Relaxed structures: Fm-3m NaBr(110) on Fm-3m Na2Te(110)

3 cells of NaBr(110) on 2 of Na2Te(110), with [1-1-2] along [001]; the film is strained by +0.1% and +0.1% in the plane and −0.1% along its normal. The learned potential PET-MAD placed the film on the substrate, for up to three pairs of terminations. DFT then relaxed up to 6 Å on each side of the interface, with the rest of the substrate held and the rest of the film rigid, and the same atoms of each slab alone.

The interface (27 Br, 59 Na and 16 Te atoms), relaxed in r2SCAN+rVV10:
102
Lattice="0 7.2235 0 -10.2155 0 0 0 0 50.4" pbc="T T F"
Te -7.651 3.611 6.715
Te -2.543 3.611 6.715
Na -10.206 1.986 6.777
Na -5.098 1.986 6.777
Na -10.206 5.235 6.782
Na -5.099 5.235 6.782
Te -5.109 0.002 9.155
Te -0.001 0.002 9.155
Na -7.66 1.823 9.222
Na -2.553 1.823 9.222
Na -7.663 5.4 9.219
Na -2.555 5.4 9.219
Na -5.108 1.806 11.763
Na 0 1.806 11.763
Te -7.662 3.612 11.763
Te -2.554 3.612 11.763
Na -5.108 5.418 11.763
Na 0 5.418 11.763
Te -5.108 0 14.317
Te 0 0 14.317
Na -7.662 1.806 14.317
Na -2.554 1.806 14.317
Na -7.662 5.418 14.317
Na -2.554 5.418 14.317
Na -5.108 1.806 16.871
Na 0 1.806 16.871
Te -7.662 3.612 16.871
Te -2.554 3.612 16.871
Na -5.108 5.418 16.871
Na 0 5.418 16.871
Te -5.108 0 19.425
Te 0 0 19.425
Na -7.662 1.806 19.425
Na -2.554 1.806 19.425
Na -7.662 5.418 19.425
Na -2.554 5.418 19.425
Na -5.104 1.925 21.904
Te -2.556 3.608 21.911
Na -0.006 5.294 21.912
Na -0.021 1.676 21.989
Na -5.102 5.536 21.978
Te -7.666 3.606 22.149
Te -4.941 0.389 24.446
Na -2.278 1.885 24.443
Na -2.84 5.348 24.415
Te -0.165 6.811 24.47
Na -7.976 1.53 24.581
Na -7.322 5.648 24.599
Br -4.168 4.585 26.942
Br -0.857 2.581 26.964
Na -5.636 2.095 27.055
Na -9.624 5.061 27.063
Na -2.47 7.199 27.086
Br -7.635 7.185 27.226
Br -7.618 3.576 28.888
Na -5.853 5.906 29.035
Na -9.388 1.254 29.051
Na -2.519 3.582 29.095
Br -4.138 1.095 29.184
Br -0.881 6.057 29.207
Na -5.958 2.366 31.133
Na -9.277 4.785 31.141
Br -0.796 2.406 31.191
Br -4.234 4.75 31.186
Br -7.618 7.189 31.18
Na -2.516 7.191 31.274
Na -9.323 1.171 33.268
Br -4.215 1.171 33.268
Br -7.62 3.578 33.268
Na -2.513 3.578 33.268
Na -5.918 5.986 33.268
Br -0.81 5.986 33.268
Na -5.918 2.374 35.349
Br -0.81 2.374 35.349
Na -9.323 4.782 35.349
Br -4.215 4.782 35.349
Br -7.62 7.19 35.349
Na -2.513 7.19 35.349
Na -9.323 1.171 37.431
Br -4.215 1.171 37.431
Br -7.62 3.578 37.431
Na -2.513 3.578 37.431
Na -5.918 5.986 37.431
Br -0.81 5.986 37.431
Na -5.921 2.376 39.48
Br -0.809 2.375 39.531
Na -9.326 4.784 39.48
Br -4.214 4.783 39.531
Br -7.619 7.191 39.531
Na -2.516 7.192 39.48
Br -4.215 1.175 41.562
Br -7.62 3.583 41.562
Br -0.81 5.991 41.562
Na -9.317 1.175 41.689
Na -2.507 3.583 41.689
Na -5.912 5.991 41.689
Na -5.92 2.382 43.49
Na -9.325 4.79 43.49
Na -2.515 7.198 43.49
Br -0.805 2.376 43.717
Br -4.211 4.784 43.717
Br -7.616 7.191 43.717

The strained slab of Fm-3m NaBr(110) alone (27 Br and 27 Na atoms), relaxed in r2SCAN+rVV10:
54
Lattice="0 7.2235 0 -10.2155 0 0 0 0 30.24" pbc="T T F"
Br -0.807 2.373 6.751
Br -4.216 4.78 6.755
Br -7.619 7.189 6.755
Na -5.924 2.377 6.975
Na -9.324 4.788 6.975
Na -2.518 7.192 6.972
Na -9.325 1.173 8.773
Na -2.51 3.577 8.77
Na -5.918 5.989 8.777
Br -4.217 1.172 8.905
Br -7.623 3.581 8.909
Br -0.814 5.988 8.905
Br -0.809 2.372 10.942
Br -4.214 4.781 10.944
Br -7.619 7.19 10.943
Na -5.917 2.376 10.99
Na -9.324 4.784 10.99
Na -2.515 7.188 10.989
Na -9.322 1.169 13.04
Br -4.215 1.169 13.04
Br -7.62 3.577 13.04
Na -2.512 3.577 13.04
Na -5.917 5.985 13.04
Br -0.81 5.985 13.04
Na -5.917 2.373 15.121
Br -0.81 2.373 15.121
Na -9.322 4.781 15.121
Br -4.215 4.781 15.121
Br -7.62 7.189 15.121
Na -2.512 7.189 15.121
Na -9.322 1.169 17.203
Br -4.215 1.169 17.203
Br -7.62 3.577 17.203
Na -2.512 3.577 17.203
Na -5.917 5.985 17.203
Br -0.81 5.985 17.203
Na -5.92 2.375 19.252
Br -0.808 2.374 19.302
Na -9.325 4.783 19.252
Br -4.213 4.782 19.302
Br -7.619 7.19 19.302
Na -2.515 7.191 19.252
Br -4.215 1.174 21.334
Br -7.62 3.582 21.334
Br -0.809 5.99 21.334
Na -9.316 1.174 21.461
Na -2.506 3.582 21.461
Na -5.911 5.989 21.461
Na -5.919 2.381 23.262
Na -9.325 4.789 23.262
Na -2.514 7.197 23.262
Br -0.805 2.374 23.489
Br -4.21 4.782 23.489
Br -7.615 7.19 23.489
